Relaxed structures from a DFT study of TiB (Pnma)

They can include metastable forms and reference structures, such as a clean host or a free molecule. Learned potentials proposed many of the starting structures, and made any amorphous part.

A crystal (TiB), relaxed in rev-vdW-DF2:
{"group": "Pnma", "cell": {"a": 6.093, "b": 3.044, "c": 4.548}, "sites": [["B", "4c", 0.0303, 0.25, 0.9004], ["Ti", "4c", 0.1772, 0.25, 0.3784]]}
